Relaxed structures: R-3m NaHoS2(10-14) on Pm-3m BaSnO3(100)

1 cell of NaHoS2(10-14) on 2 of BaSnO3(100), with [1-210] along [010]; the film is strained by +4.9% and +3.5% in the plane and −1.6% along its normal. The learned potential PET-MAD placed the film on the substrate, for up to three pairs of terminations. DFT then relaxed up to 6 Å on each side of the interface, with the rest of the substrate held and the rest of the film rigid, and the same atoms of each slab alone.

The interface (10 Ba, 7 Ho, 7 Na, 30 O, 14 S and 10 Sn atoms), relaxed in r2SCAN+rVV10:
78
Lattice="4.1233 0 0 0 8.2465 0 0 0 51.2" pbc="T T F"
O 2.059 2.06 6.803
O 2.059 6.183 6.803
Ba 0.001 4.122 6.927
Ba 0.001 8.245 6.927
Sn 2.061 2.059 8.842
Sn 2.061 6.183 8.842
O 0 2.06 8.863
O 2.062 4.122 8.863
O 0 6.183 8.863
O 2.062 8.245 8.863
O 2.061 2.062 10.913
Ba 4.121 4.12 10.942
O 2.061 6.185 10.913
Ba 4.121 8.244 10.942
O 2.062 0 12.976
O 0 2.062 12.976
Sn 2.062 2.062 12.976
O 2.062 4.123 12.976
O 0 6.185 12.976
Sn 2.062 6.185 12.976
Ba 0 0 15.038
O 2.062 2.062 15.038
Ba 0 4.123 15.038
O 2.062 6.185 15.038
O 2.062 0 17.099
O 0 2.062 17.099
Sn 2.062 2.062 17.099
O 2.062 4.123 17.099
O 0 6.185 17.099
Sn 2.062 6.185 17.099
Ba 0 0 19.161
O 2.062 2.062 19.161
Ba 0 4.123 19.161
O 2.062 6.185 19.161
O 2.062 0 21.189
O 0 2.081 21.219
Sn 2.062 2.06 21.217
O 2.062 4.125 21.24
O 0 6.168 21.224
Sn 2.062 6.188 21.222
O 2.062 1.995 23.276
Ba 0 4.132 23.254
O 2.062 6.25 23.291
Ba 0 8.243 23.251
O 2.062 4.118 25.105
Sn 2.062 2.105 25.335
O 0 1.791 25.386
Sn 2.062 6.141 25.368
O 0 6.468 25.373
O 2.062 0.017 25.537
Ho 0.001 8.239 27.05
S 2.062 1.982 27.789
Na 0.001 4.186 27.817
S 2.062 6.314 27.796
S 0.001 0.031 30.183
Ho 2.063 1.804 30.478
S 0.001 3.726 30.546
Na 2.063 6.061 30.514
S 2.063 1.924 33.153
Ho 0.002 3.826 33.207
Na 0.001 7.948 33.208
S 2.061 5.732 33.263
S 0.002 3.931 35.907
Na 2.063 1.709 35.962
Ho 2.063 5.834 35.961
S 4.123 7.739 36.017
Na 0.001 3.717 38.716
S 2.063 5.939 38.661
Ho 0.002 7.841 38.715
S 2.061 1.5 38.771
S 0.001 7.957 41.445
Ho 2.063 1.573 41.517
S 0 3.484 41.489
Na 2.062 5.739 41.518
Ho 0.001 3.719 44.103
S 2.064 1.802 44.222
Na 0.006 7.676 44.271
S 2.064 5.471 44.353

The strained slab of R-3m NaHoS2(10-14) alone (7 Ho, 7 Na and 14 S atoms), relaxed in r2SCAN+rVV10:
28
Lattice="4.1233 0 0 0 8.2465 0 0 0 30.24" pbc="T T F"
Na 0.008 4.085 6.829
S 2.067 6.287 6.76
S 2.067 1.675 6.889
Ho 0.005 8.032 7.018
S 0.005 0.007 9.604
Ho 2.066 1.903 9.582
Na 2.065 5.977 9.575
S 0.005 3.75 9.652
S 2.067 1.972 12.31
Ho 0.005 3.874 12.364
S 2.065 5.78 12.42
Na 0.005 7.996 12.365
Na 2.066 1.757 15.119
S 0.005 3.979 15.064
Ho 2.067 5.882 15.118
S 0.003 7.787 15.174
S 2.067 5.987 17.818
S 2.065 1.548 17.928
Na 0.005 3.765 17.873
Ho 0.005 7.889 17.872
S 0.004 3.532 20.646
S 0.005 8.004 20.602
Ho 2.067 1.621 20.674
Na 2.066 5.787 20.675
Ho 0.004 3.767 23.26
S 2.067 1.85 23.379
Na 0.01 7.723 23.428
S 2.068 5.519 23.51

The interface (10 Ba, 7 Ho, 7 Na, 30 O, 14 S and 10 Sn atoms), relaxed in r2SCAN+rVV10:
78
Lattice="4.1233 0 0 0 8.2465 0 0 0 51.2" pbc="T T F"
Sn 2.06 2.06 6.675
O 4.122 2.059 6.657
O 2.064 4.122 6.657
Sn 2.06 6.184 6.675
O 4.122 6.182 6.657
O 2.064 8.245 6.657
Ba 4.122 4.12 8.648
Ba 4.122 8.243 8.648
O 2.062 2.061 8.702
O 2.062 6.184 8.702
O 0.001 2.061 10.758
Sn 2.062 2.06 10.763
O 2.064 4.122 10.758
O 0.001 6.184 10.758
Sn 2.062 6.183 10.763
O 2.064 8.245 10.758
Ba 0 0 12.818
O 2.062 2.062 12.818
Ba 0 4.123 12.818
O 2.062 6.185 12.818
O 2.062 0 14.88
O 0 2.062 14.88
Sn 2.062 2.062 14.88
O 2.062 4.123 14.88
O 0 6.185 14.88
Sn 2.062 6.185 14.88
Ba 0 0 16.941
O 2.062 2.062 16.941
Ba 0 4.123 16.941
O 2.062 6.185 16.941
O 2.062 0 19.003
O 0 2.062 19.003
Sn 2.062 2.062 19.003
O 2.062 4.123 19.003
O 0 6.185 19.003
Sn 2.062 6.185 19.003
Ba 0 0.018 21.036
Ba 0 4.107 21.035
O 2.062 2.063 21.081
O 2.062 6.186 21.051
O 0 6.181 23.011
O 2.062 0.026 23.095
O 2.062 4.101 23.097
Sn 2.062 6.186 23.096
O 0 2.065 23.181
Sn 2.062 2.063 23.192
Ba 0 4.214 24.989
Ba 0 8.158 24.988
O 2.062 6.185 25.12
O 2.062 2.069 25.372
Ho 2.062 2.029 27.677
Na 2.062 6.25 27.828
S 0 0.23 27.918
S 0 3.943 27.924
S 2.062 2.199 30.485
Ho 0 4.019 30.627
Na 0 8.213 30.641
S 2.062 5.908 30.666
S 0 4.126 33.309
Na 2.062 1.904 33.364
Ho 2.062 6.029 33.363
S 4.122 7.934 33.419
Na 0 3.912 36.118
S 2.062 6.134 36.063
Ho 0 8.036 36.117
S 2.06 1.695 36.173
S 0 8.141 38.817
Ho 2.062 1.797 38.87
S 4.122 3.703 38.927
Na 2.062 5.919 38.872
S 2.062 1.912 41.6
S 2.06 5.686 41.645
Ho 0 3.775 41.673
Na 4.123 7.942 41.674
Ho 2.061 5.921 44.258
Na 2.067 1.631 44.427
S 0.001 4.005 44.378
S 0.001 7.674 44.509
